Relaxed structures from a DFT study of antisite disorder in Al3Sc (Pm-3m); long-range order parameter 0.49, where 1 is ordered and 0 random

They can include metastable forms, forms that only their symmetry keeps from distorting, and reference structures, such as a clean host or a free molecule. Many lattices were held, and may come from another functional. Learned potentials proposed many of the starting structures, and made any amorphous part.

A periodic cell (156 Al and 52 Sc atoms), relaxed in PBEsol with the lattice free:
208
Lattice="0.0215 8.2409 -12.4387 0.0376 12.3148 8.2615 16.5786 0.0479 0.0032" pbc="T T T"
Al 8.404 8.244 -12.407
Al 6.259 8.304 -10.361
Al 8.321 10.307 -10.369
Al 10.441 8.226 -10.338
Al 14.621 8.182 -10.314
Al 2.099 8.272 -10.295
Sc 12.595 10.219 -10.321
Al 4.162 10.332 -10.31
Al 16.537 10.307 -10.243
Sc 10.447 6.114 -8.387
Sc 4.159 12.434 -8.357
Sc 8.384 12.491 -8.375
Al 2.094 6.197 -8.266
Al 6.242 6.302 -8.289
Al 0.152 8.234 -8.309
Al 4.173 8.234 -8.267
Al 8.35 8.211 -8.288
Sc 6.267 10.229 -8.311
Al 2.195 10.264 -8.32
Al 10.382 10.286 -8.286
Al 0.057 12.375 -8.263
Al 14.679 6.222 -8.238
Al 14.586 10.326 -8.198
Sc 12.439 12.465 -8.231
Al 6.211 14.441 -8.231
Al 14.612 14.43 -8.221
Sc 12.556 8.201 -8.138
Al 2.137 8.164 -6.263
Sc 0.181 10.309 -6.305
Al 10.389 4.176 -6.208
Al 0.078 6.092 -6.187
Al 12.474 6.113 -6.169
Al 4.174 6.219 -6.22
Al 8.309 6.228 -6.227
Al 6.271 8.233 -6.196
Al 10.345 8.163 -6.221
Al 14.676 8.187 -6.194
Al 4.181 10.302 -6.227
Al 12.384 10.322 -6.209
Al 6.268 12.375 -6.248
Al 10.352 12.408 -6.217
Al 14.604 12.392 -6.18
Al 8.293 14.402 -6.235
Al 12.508 14.469 -6.173
Al 6.228 16.534 -6.222
Al 10.475 16.48 -6.209
Al 14.542 16.483 -6.157
Al 2.063 16.57 -6.187
Sc 8.341 10.337 -6.147
Al 2.171 12.299 -6.075
Sc 0.172 14.367 -6.125
Sc 4.063 14.386 -6.085
Sc 4.243 4.094 -4.244
Sc 8.27 4.161 -4.16
Al 12.393 4.156 -4.16
Al 6.207 6.195 -4.169
Sc 12.377 8.206 -4.152
Al 6.255 10.297 -4.175
Al 8.281 12.437 -4.152
Sc 12.412 12.353 -4.23
Al 6.255 14.402 -4.193
Al 10.403 14.429 -4.207
Sc 8.347 16.434 -4.211
Al 16.611 16.594 -4.193
Al 14.549 18.517 -4.15
Al 12.511 20.501 -4.174
Al 16.545 4.058 -4.147
Al 2.102 6.022 -4.111
Al 10.372 6.123 -4.15
Al 14.508 6.12 -4.145
Sc 0.077 8.077 -4.054
Sc 4.134 8.209 -4.115
Al 10.324 10.332 -4.08
Sc 14.521 10.255 -4.097
Al 4.282 12.288 -4.134
Al 14.534 14.459 -4.125
Al 12.51 16.466 -4.143
Al 10.468 18.475 -4.121
Al 2.05 18.594 -4.075
Sc 6.371 18.68 -4.112
Al 16.564 20.547 -4.103
Sc 8.311 8.137 -4.029
Al 2.088 10.268 -4.041
Sc 16.593 12.365 -3.955
Al 2.102 14.454 -4.03
Sc 4.197 16.568 -4.044
Al 12.417 6.113 -2.157
Al 8.29 10.319 -2.166
Al 6.293 12.367 -2.166
Al 4.224 14.437 -2.193
Al 12.483 14.44 -2.169
Al 16.607 14.553 -2.162
Al 10.475 16.427 -2.167
Al 4.35 2.123 -2.091
Al 8.299 2.081 -2.057
Al 12.433 2.098 -2.101
Sc 2.024 3.786 -2.071
Al 10.382 4.103 -2.089
Al 14.498 4.132 -2.127
Al 6.248 4.155 -2.093
Al 0.054 6.01 -2.06
Al 4.105 6.039 -2.063
Al 8.292 6.135 -2.081
Al 2.12 8.141 -2.068
Al 6.206 8.226 -2.091
Al 10.363 8.218 -2.109
Al 14.478 8.18 -2.077
Al 4.199 10.31 -2.134
Al 12.363 10.321 -2.104
Al 2.226 12.424 -2.146
Al 10.394 12.389 -2.125
Al 14.396 12.382 -2.076
Al 8.381 14.415 -2.134
Al 2.099 16.535 -2.068
Al 6.322 16.473 -2.146
Al 14.599 16.503 -2.097
Al 12.585 18.524 -2.102
Al 8.398 18.556 -2.102
Al 4.19 18.653 -2.105
Al 16.407 2.007 -1.984
Al 16.475 10.256 -1.988
Al 0.088 18.501 -2.028
Al 16.547 12.523 -0.285
Al 6.151 6.125 -0.058
Al 14.537 6.211 -0.128
Al 0.115 8.122 -0.117
Sc 12.315 8.144 -0.105
Sc 4.13 8.211 -0.084
Sc 8.36 8.23 -0.114
Al 6.241 10.296 -0.096
Al 10.384 10.324 -0.063
Sc 2.028 10.389 -0.14
Al 14.304 10.36 -0.073
Sc 4.268 12.443 -0.134
Sc 8.329 12.35 -0.087
Al 12.408 12.37 -0.053
Al 2.147 14.38 -0.057
Al 6.303 14.417 -0.092
Sc 4.25 16.479 -0.074
Sc 4.07 0.198 0.014
Sc 10.406 1.974 -0.009
Al 14.437 1.998 -0.046
Al 6.291 2.069 0.009
Al 4.124 3.963 0.04
Sc 8.274 4.173 -0.024
Sc 12.505 4.225 -0.001
Al 2.11 6.034 -0.029
Al 10.344 6.135 -0.013
Al 14.416 14.427 -0.048
Sc 10.592 14.504 -0.026
Sc 0.072 16.347 0.009
Sc 8.256 16.461 -0.036
Al 12.631 16.55 -0.042
Sc 16.458 4.125 0.127
Al 1.888 2.032 0.187
Sc 16.43 10.546 1.816
Sc 14.584 8.227 1.908
Al 2.178 12.417 1.907
Al 10.412 4.101 2.022
Al 4.094 6.183 1.997
Al 8.352 6.196 2.013
Sc 6.235 8.207 2.002
Al 1.992 8.285 2.026
Al 4.114 10.342 1.992
Al 12.454 10.313 2.008
Sc 6.282 12.311 2.02
Al 10.429 12.347 2.006
Al 14.359 12.451 1.967
Al 16.537 14.302 1.988
Al 4.208 14.416 1.961
Al 8.397 14.411 1.985
Al 2.153 16.411 2.039
Al 6.294 16.46 2.027
Al 2.058 4.126 2.088
Al 6.202 4.156 2.054
Al 12.395 6.199 2.059
Al 10.372 8.282 2.056
Al 8.413 10.297 2.052
Al 12.518 14.47 2.07
Al 14.591 16.405 2.09
Al 14.519 4.196 2.195
Al 0.051 6.138 2.151
Al 1.996 14.264 3.936
Sc 1.865 10.559 4.007
Al 2.092 6.18 4.112
Al 10.395 6.202 4.104
Sc 12.478 8.145 4.124
Sc 4.141 8.277 4.106
Al 14.483 10.327 4.128
Sc 8.346 12.396 4.092
Sc 4.246 12.468 4.104
Al 12.489 12.457 4.112
Al 16.309 12.455 4.085
Al 6.345 14.418 4.106
Al 10.434 14.421 4.096
Al 14.453 14.477 4.125
Sc 8.363 8.18 4.162
Sc 16.587 8.256 4.201
Al 6.27 10.305 4.167
Sc 10.564 10.395 4.205
Al 8.385 10.322 6.211
Sc 4.004 10.379 6.24
Al 14.457 12.345 6.2
Al 6.31 12.396 6.219
Al 10.469 12.354 6.214
Al 2.01 12.534 6.191
Al 12.508 10.258 6.267
Al 16.58 10.425 6.252

A periodic cell (156 Al and 52 Sc atoms), relaxed in PBEsol with the lattice free:
208
Lattice="-12.3633 -8.2824 -4.1409 -8.2265 4.162 12.3342 -4.1442 12.4295 -8.2245" pbc="T T T"
Al -14.476 4.204 -10.315
Al -12.359 6.277 -10.326
Sc -12.426 4.256 -8.351
Al -14.461 2.166 -8.253
Sc -16.518 4.25 -8.308
Al -10.149 6.155 -8.28
Sc -12.313 8.254 -8.259
Al -14.424 6.27 -8.203
Sc -8.39 8.44 -8.2
Al -6.185 10.372 -8.161
Al -12.396 -2.093 -6.222
Sc -10.241 0.045 -6.227
Al -12.371 6.172 -6.173
Al -14.396 8.347 -6.185
Al -6.21 12.466 -6.151
Al -14.445 -0.058 -6.065
Sc -16.496 2.018 -6.056
Sc -12.476 2.159 -6.055
Sc -10.188 4.053 -6.119
Al -18.527 4.215 -6.134
Al -14.506 4.273 -6.138
Al -16.533 6.265 -6.134
Al -10.303 8.389 -6.13
Al -8.264 10.429 -6.074
Al -4.14 10.394 -6.129
Al -8.327 6.233 -6.044
Sc -6.316 8.228 -6.033
Al -4.127 4.139 -4.209
Sc -12.314 8.233 -4.163
Al -16.574 8.392 -4.192
Sc -12.401 -8.21 -4.053
Al -10.252 -2.055 -4.085
Al -14.465 -2.031 -4.065
Al -16.577 -0.077 -4.078
Sc -8.159 -0.142 -4.092
Al -10.255 2.002 -4.082
Al -6.176 2.019 -4.135
Al -18.6 2.082 -4.064
Al -8.177 4.026 -4.087
Al -12.421 4.296 -4.107
Al -10.269 6.134 -4.079
Al -6.156 6.117 -4.109
Al -2.092 6.194 -4.098
Al -18.561 6.334 -4.137
Sc -4.057 8.275 -4.114
Al -6.2 10.37 -4.085
Sc -8.149 12.579 -4.071
Sc -12.325 -4.02 -4.03
Sc -12.359 -0.109 -4.006
Al -14.481 2.042 -4.002
Sc -16.582 4.224 -4.006
Sc -14.556 6.368 -4.042
Al -8.326 8.242 -4.024
Sc -10.364 10.487 -3.938
Sc -4.01 2.129 -2.175
Al -6.156 8.193 -2.17
Al -12.359 -6.144 -2.085
Al -14.426 -4.111 -2.05
Al -10.254 -4.113 -2.054
Al -8.22 2.004 -2.076
Al -16.504 2.084 -2.111
Al -12.368 2.099 -2.146
Al -10.275 4.083 -2.135
Al -6.161 4.094 -2.106
Al -14.416 4.157 -2.072
Al -2.106 4.259 -2.074
Al -8.23 6.077 -2.061
Sc -20.654 6.288 -2.09
Al -10.282 8.098 -2.097
Al -8.091 10.339 -2.078
Al -12.527 10.465 -2.143
Al -8.201 -2.057 -2.011
Al -16.558 -2.038 -2.036
Al -12.303 -2.043 -1.976
Al -14.482 0.022 -2.048
Al -10.22 -0.006 -2.013
Al -6.173 0.022 -2.029
Al -18.692 4.113 -2.031
Al -12.368 6.208 -2.05
Al -4.132 6.184 -2.05
Al -16.566 6.329 -1.989
Al -14.328 8.224 -1.959
Al -18.574 8.353 -2.045
Sc -16.339 10.257 -1.996
Al -10.35 12.577 -2.033
Sc -10.288 10.285 -0.267
Al -8.254 4.033 -0.088
Sc -8.161 8.178 -0.074
Al -14.264 10.348 -0.101
Al -18.533 10.383 -0.069
Al -12.329 12.475 -0.071
Al -8.216 12.468 -0.09
Al -10.298 14.582 -0.078
Al -14.392 -6.144 0.01
Sc -16.502 -4.174 0.009
Sc -12.297 -4.164 -0.034
Sc -14.437 -2.024 0.013
Al -10.232 -2.03 0.02
Al -6.224 -1.986 -0.002
Al -8.197 0.012 0.008
Sc -4.071 0.002 0.018
Sc -16.555 0.146 0.002
Sc -12.338 0.102 -0.009
Al -10.254 2.036 -0.015
Al -18.636 2.121 -0.043
Al -14.438 2.107 -0.032
Al -6.178 2.059 -0.045
Sc -16.534 4.112 -0.015
Sc -12.357 4.09 -0.036
Al -20.59 4.158 0.007
Al -6.196 6.148 -0.007
Al -22.666 6.248 0.022
Al -14.401 6.178 0.023
Al -10.289 6.165 -0.038
Al -18.568 6.281 -0.029
Al -16.434 8.181 -0.015
Al -12.364 8.198 -0.008
Sc -20.699 8.43 0.021
Al -2.06 2.152 0.055
Sc -4.128 4.194 0.058
Sc -16.361 10.293 1.804
Al -14.39 -4.099 2.036
Al -12.303 -2.064 1.994
Al -16.571 -1.985 1.988
Al -10.238 -0.013 2.005
Al -14.428 0.081 2.042
Al -8.293 2.014 2.037
Al -20.621 2.122 2.002
Al -4.132 2.109 2.034
Al -22.648 4.146 2.02
Al -10.261 4.099 2.022
Al -16.489 6.168 2.026
Al -12.376 6.173 2.039
Al -8.32 6.192 2.044
Al -20.628 6.267 1.982
Al -18.53 8.321 1.959
Al -10.277 8.271 1.982
Sc -12.406 10.317 1.979
Al -8.258 10.268 2.003
Al -18.509 12.397 1.986
Sc -10.219 12.374 1.961
Sc -14.433 12.554 1.998
Sc -12.228 14.551 1.999
Al -16.498 -6.145 2.089
Al -8.199 -2.018 2.059
Al -6.146 0.014 2.093
Al -18.589 0.082 2.073
Al -16.508 2.14 2.077
Al -12.36 2.121 2.068
Al -14.436 4.139 2.056
Sc -6.379 4.087 2.083
Al -18.581 4.196 2.061
Al -14.395 8.158 2.062
Al -6.208 8.298 2.055
Sc -16.499 -3.969 3.992
Al -10.257 -2.105 3.996
Al -18.594 -1.941 4.05
Sc -12.337 -0.009 4.025
Al -20.659 0.102 4.003
Sc -20.714 4.184 4.036
Al -16.54 8.12 3.968
Al -14.367 -2.047 4.109
Sc -16.457 -0.007 4.07
Al -8.313 0.074 4.073
Al -6.254 2.034 4.149
Al -18.571 2.116 4.06
Al -14.402 2.077 4.096
Al -10.318 2.088 4.065
Al -16.415 4.112 4.094
Al -12.38 4.148 4.06
Al -8.356 4.138 4.126
Al -14.41 6.144 4.068
Al -18.561 6.238 4.072
Al -10.301 6.152 4.058
Al -6.212 6.215 4.074
Sc -8.236 8.277 4.131
Al -10.299 10.339 4.131
Sc -12.295 8.169 4.181
Sc -14.623 10.216 4.182
Sc -12.366 12.448 4.272
Sc -20.711 -1.91 6.044
Al -10.338 4.129 6.05
Al -18.552 -3.963 6.102
Al -16.495 -2.009 6.144
Al -18.549 0.068 6.11
Al -10.268 0.065 6.121
Al -16.434 2.05 6.111
Al -12.325 2.044 6.07
Al -8.231 2.091 6.14
Al -14.4 4.107 6.104
Al -6.231 4.203 6.091
Al -8.262 6.251 6.129
Al -14.353 -0.041 6.157
Al -16.372 6.135 6.16
Al -12.365 6.142 6.184
Al -14.492 8.162 6.165
Al -10.287 8.321 6.178
Al -12.387 10.312 6.193
Al -12.37 0.079 8.134
Al -10.226 2.086 8.102
Sc -12.384 4.05 8.149
Sc -8.238 4.23 8.106
Al -10.305 6.301 8.084
Al -18.577 -1.969 8.17
Sc -16.481 0.035 8.214
Al -14.389 2.012 8.199
Al -12.42 2.111 10.243
Al -10.278 4.094 10.238

A periodic cell (156 Al and 52 Sc atoms), relaxed in PBEsol with the lattice free:
208
Lattice="-4.1375 12.3212 -0.0177 -0.0248 0.0154 -16.6472 -16.5077 -4.0929 -0.0206" pbc="T T T"
Al -12.382 0.107 -16.66
Al -10.36 10.246 -16.654
Sc -8.281 0.033 -16.63
Al -6.247 2.034 -16.598
Al -14.412 2.062 -16.613
Al -10.368 2.137 -16.595
Sc -16.542 4.048 -16.579
Sc -8.211 4.136 -16.586
Sc -4.226 4.062 -16.645
Sc -12.426 4.239 -16.583
Al -4.159 8.21 -16.636
Al -18.591 6.228 -16.512
Al -12.379 -1.972 -14.729
Al -18.505 8.298 -14.651
Al -10.376 0.038 -14.642
Al -2.073 -0.011 -14.61
Al -14.414 0.075 -14.613
Al -16.49 2.101 -14.564
Al -12.38 2.126 -14.554
Al -6.221 4.124 -14.594
Al -18.636 4.173 -14.573
Al -16.536 6.241 -14.621
Al -4.144 6.246 -14.625
Al -8.2 6.349 -14.568
Al -10.397 8.17 -14.646
Al -6.067 8.241 -14.577
Al -14.513 8.272 -14.638
Sc -8.187 10.099 -14.601
Al -12.41 10.212 -14.59
Al -4.12 10.305 -14.639
Al -16.49 -1.983 -14.528
Al -6.166 -0.09 -14.536
Al -4.176 1.97 -14.547
Al -8.347 2.096 -14.549
Sc -2.116 4.128 -14.543
Al -14.494 4.168 -14.515
Al -12.551 6.274 -14.515
Sc -10.428 4.39 -14.382
Al -20.515 8.185 -12.659
Sc -14.246 -2.05 -12.583
Al -10.505 -2.025 -12.561
Sc -8.373 -0.025 -12.551
Al -12.383 0.141 -12.575
Sc -4.235 4.159 -12.604
Al -18.544 6.194 -12.565
Al -16.463 8.18 -12.59
Al -4.194 -0.165 -12.479
Sc -16.461 0.138 -12.527
Al -6.251 2.011 -12.54
Al -10.361 2.131 -12.49
Al -18.61 2.169 -12.541
Al -14.455 2.174 -12.514
Al -16.557 4.173 -12.544
Sc -8.184 4.215 -12.474
Al -14.495 6.199 -12.483
Al -6.124 6.304 -12.482
Al -12.524 8.273 -12.455
Al -4.096 8.299 -12.524
Al -6.146 10.362 -12.507
Sc -2.087 1.862 -12.416
Al -12.512 4.166 -12.446
Al -10.369 6.422 -12.37
Al -8.09 8.234 -12.364
Sc -10.305 10.072 -12.439
Al -4.267 1.864 -10.593
Sc -16.464 -2.18 -10.5
Al -14.377 0.038 -10.514
Al -10.34 0.011 -10.471
Al -12.4 2.061 -10.473
Al -16.507 2.173 -10.493
Al -18.56 4.136 -10.489
Al -10.373 4.156 -10.513
Al -2.126 4.159 -10.55
Al -16.503 6.178 -10.498
Al -4.031 6.235 -10.477
Al -18.477 8.18 -10.51
Al -4.111 10.266 -10.488
Al -12.331 -2.076 -10.411
Al -6.254 -0.066 -10.431
Al -2.108 -0.133 -10.375
Al -8.204 2.053 -10.431
Al -14.453 4.141 -10.448
Al -12.416 6.189 -10.392
Al -14.437 8.198 -10.426
Al -6.182 8.258 -10.387
Al -12.414 10.222 -10.427
Al -8.265 10.24 -10.358
Sc -6.039 4.189 -10.338
Al -8.239 6.253 -10.329
Al -10.334 8.224 -10.271
Sc -16.469 0.051 -8.497
Sc -2.372 2.079 -8.473
Al -14.408 -2.052 -8.409
Al -10.266 -2.109 -8.391
Sc -12.333 0.049 -8.407
Al -18.544 2.026 -8.392
Al -14.454 2.063 -8.355
Al -10.332 2.053 -8.4
Sc -16.487 4.142 -8.373
Sc -8.376 4.094 -8.373
Al -18.581 6.138 -8.385
Al -14.374 6.169 -8.358
Sc -16.484 8.119 -8.364
Sc -20.611 8.181 -8.356
Sc -4.091 8.188 -8.389
Al -4.168 -0.118 -8.264
Sc -8.326 0.006 -8.342
Sc -6.024 2.033 -8.32
Sc -12.371 4.066 -8.345
Al -10.348 6.203 -8.301
Al -6.311 6.253 -8.284
Al -12.366 8.211 -8.328
Al -8.308 8.272 -8.297
Al -6.262 10.234 -8.333
Al -10.352 10.301 -8.293
Al -4.17 4.317 -8.209
Al -16.612 -1.962 -6.375
Al -18.584 4.12 -6.367
Sc -12.369 -2.069 -6.348
Al -14.456 -0.032 -6.316
Al -10.295 0.045 -6.268
Al -12.424 2.036 -6.255
Al -8.236 2.057 -6.256
Al -2.149 4.045 -6.274
Al -10.349 4.134 -6.266
Al -6.208 4.086 -6.256
Al -16.498 6.192 -6.307
Al -12.412 6.162 -6.282
Al -8.292 6.173 -6.268
Al -14.38 8.176 -6.309
Al -10.364 8.206 -6.3
Al -6.247 8.184 -6.272
Al -18.589 8.261 -6.304
Al -12.389 10.245 -6.292
Sc -4.159 10.278 -6.251
Al -6.206 -0.012 -6.242
Al -2.146 0.034 -6.226
Al -4.129 2.003 -6.2
Al -14.477 4.092 -6.243
Al -4.076 6.145 -6.233
Al -8.286 10.28 -6.242
Sc -16.58 1.901 -6.147
Sc -16.683 4.175 -4.252
Al -18.614 6.279 -4.302
Sc -16.501 -3.901 -4.184
Al -10.289 -2.061 -4.174
Al -14.423 -1.987 -4.233
Al -16.554 -0.181 -4.185
Sc -12.335 -0.078 -4.248
Al -14.452 1.988 -4.21
Al -2.162 2.061 -4.163
Sc -10.387 2.154 -4.174
Al -12.469 4.183 -4.229
Al -10.391 6.102 -4.156
Sc -6.107 6.108 -4.186
Al -14.498 6.165 -4.207
Sc -3.988 8.145 -4.184
Sc -16.509 8.263 -4.234
Al -10.362 10.262 -4.178
Sc -8.221 -0.033 -4.13
Al -6.234 2.089 -4.147
Al -4.126 4.003 -4.137
Sc -8.283 4.124 -4.14
Al -2.136 5.971 -4.117
Sc -12.358 8.227 -4.143
Sc -8.423 8.179 -4.143
Sc -6.251 10.187 -4.101
Sc -4.247 0.006 -4.04
Al -16.568 1.991 -2.199
Sc -14.535 4.118 -2.152
Al -8.305 -2.035 -2.057
Al -16.526 -1.949 -2.103
Al -14.433 0.016 -2.109
Al -2.027 0.02 -2.077
Sc -12.435 2.104 -2.125
Al -4.151 2.077 -2.077
Al -6.189 4.089 -2.093
Al -2.124 4.098 -2.074
Al -12.379 6.136 -2.096
Al -4.119 6.102 -2.069
Al -14.503 8.202 -2.095
Al -6.147 8.169 -2.061
Al -18.581 8.435 -2.076
Al -12.382 -1.996 -2.05
Al -10.353 0.045 -2.05
Al -6.25 -0.001 -2.028
Al -8.3 2.084 -2.04
Al -18.584 3.987 -1.954
Al -10.329 4.155 -2.034
Al -8.243 6.167 -2.05
Sc -16.739 6.26 -2.036
Al -10.343 8.218 -2.022
Al -8.33 10.217 -2.023
Sc -3.969 10.248 -2.015
Sc -16.515 0.052 -0.057
Sc -4.156 0.051 -0.093
Sc -12.451 8.222 -0.084
Al -8.201 8.152 -0.073
Al -16.541 8.319 -0.053
Al -6.157 10.258 -0.059
Sc -16.502 -3.951 -0.019
Al -10.354 -2.018 -0.041
Al -14.424 -1.939 -0.033
Al -2.082 2.083 -0.042
Al -2.142 6.133 -0.016
Al -14.552 6.211 -0.032
Al -10.297 6.215 -0.048
Al -6.166 6.194 -0.036
